Relaxed surfaces of Y3IrGe2 (Cmcm)

Miller indices refer to the conventional cell with roughly a = 4.1 Å, b = 32.3 Å, c = 4.0 Å. A slab's termination, or an adsorbate's site, needn't be the most stable one. Unless it was free, the lattice is the bulk crystal's, which may come from another functional.

A (010) slab with IrY beyond the crystal's formula (Ge6Ir4Y10), relaxed in r2SCAN:
20
Lattice="4.0864 0 0 0 4.1477 0 0 0 39.2182" pbc="T T F"
Y 1.022 0 7.724
Ge 3.065 2.074 8.194
Ir 1.022 2.074 9.789
Y 3.065 0 10.571
Y 1.022 2.074 12.764
Ir 3.065 0 13.527
Ge 1.022 0 15.137
Y 3.065 2.074 15.676
Y 1.022 0 18.105
Ge 3.065 2.074 18.702
Ge 1.022 2.074 20.516
Y 3.065 0 21.113
Y 1.022 2.074 23.542
Ge 3.065 0 24.082
Ir 1.022 0 25.692
Y 3.065 2.074 26.454
Y 1.022 0 28.647
Ir 3.065 2.074 29.429
Ge 1.022 2.074 31.024
Y 3.065 0 31.494

A (010) slab with IrY beyond the crystal's formula (Ge10Ir6Y16), relaxed in r2SCAN:
32
Lattice="4.1477 0 0 0 8.1729 0 0 0 34.1889" pbc="T T F"
Y 0 2.889 7.672
Y 0 7.327 7.672
Ge 2.074 5.107 8.333
Ir 2.074 1.022 8.449
Ge 2.074 3.113 9.968
Ge 2.074 7.102 9.968
Y 0 1.021 10.592
Y 0 5.108 10.67
Y 2.074 3.078 13.086
Y 2.074 7.138 13.087
Ge 0 1.022 13.554
Ge 0 5.108 13.644
Ir 0 3.042 15.225
Ir 0 7.174 15.227
Y 2.074 1.025 15.995
Y 2.074 5.105 16.011
Y 0 3.062 18.194
Y 0 7.155 18.178
Ir 2.074 1.044 18.963
Ir 2.074 5.085 18.962
Ge 2.074 7.151 20.545
Ge 2.074 3.064 20.635
Y 0 1.009 21.103
Y 0 5.121 21.102
Y 2.074 7.151 23.519
Y 2.074 3.065 23.597
Ge 0 0.973 24.22
Ge 0 5.157 24.221
Ir 0 3.065 25.74
Ge 0 7.152 25.856
Y 2.074 1.198 26.517
Y 2.074 4.932 26.517

A (010) slab with Ir2Y2 beyond the crystal's formula (Ge4Ir4Y8), relaxed in r2SCAN:
16
Lattice="4.0864 0 0 0 4.1477 0 0 0 34.1889" pbc="T T F"
Y 1.022 0 7.707
Ir 3.065 2.074 8.45
Ge 1.022 2.074 9.997
Y 3.065 0 10.59
Y 1.022 2.074 13.077
Ge 3.065 0 13.62
Ir 1.022 0 15.227
Y 3.065 2.074 15.998
Y 1.022 0 18.191
Ir 3.065 2.074 18.962
Ge 1.022 2.074 20.569
Y 3.065 0 21.112
Y 1.022 2.074 23.599
Ge 3.065 0 24.192
Ir 1.022 0 25.739
Y 3.065 2.074 26.482

A (010) slab with Ge6Y6 beyond the crystal's formula (Ge10Ir2Y12), relaxed in r2SCAN:
24
Lattice="4.1477 0 0 0 8.1729 0 0 0 28.9918" pbc="T T F"
Y 0 3.234 7.643
Y 0 6.973 7.648
Ge 2.074 1.014 8.3
Ir 2.074 5.104 8.412
Ge 2.074 3.009 9.944
Ge 2.074 7.195 9.956
Y 0 5.1 10.541
Y 0 1.018 10.619
Y 2.074 3.061 13.013
Y 2.074 7.155 13.033
Ge 0 5.102 13.52
Ge 0 1.029 13.571
Ge 0 3.057 15.42
Ge 0 7.157 15.472
Y 2.074 1.026 15.979
Y 2.074 5.105 15.959
Y 0 3.068 18.373
Y 0 7.159 18.451
Ge 2.074 1.077 19.047
Ge 2.074 5.064 19.036
Ir 2.074 7.155 20.58
Ge 2.074 3.072 20.692
Y 0 0.852 21.349
Y 0 5.287 21.344
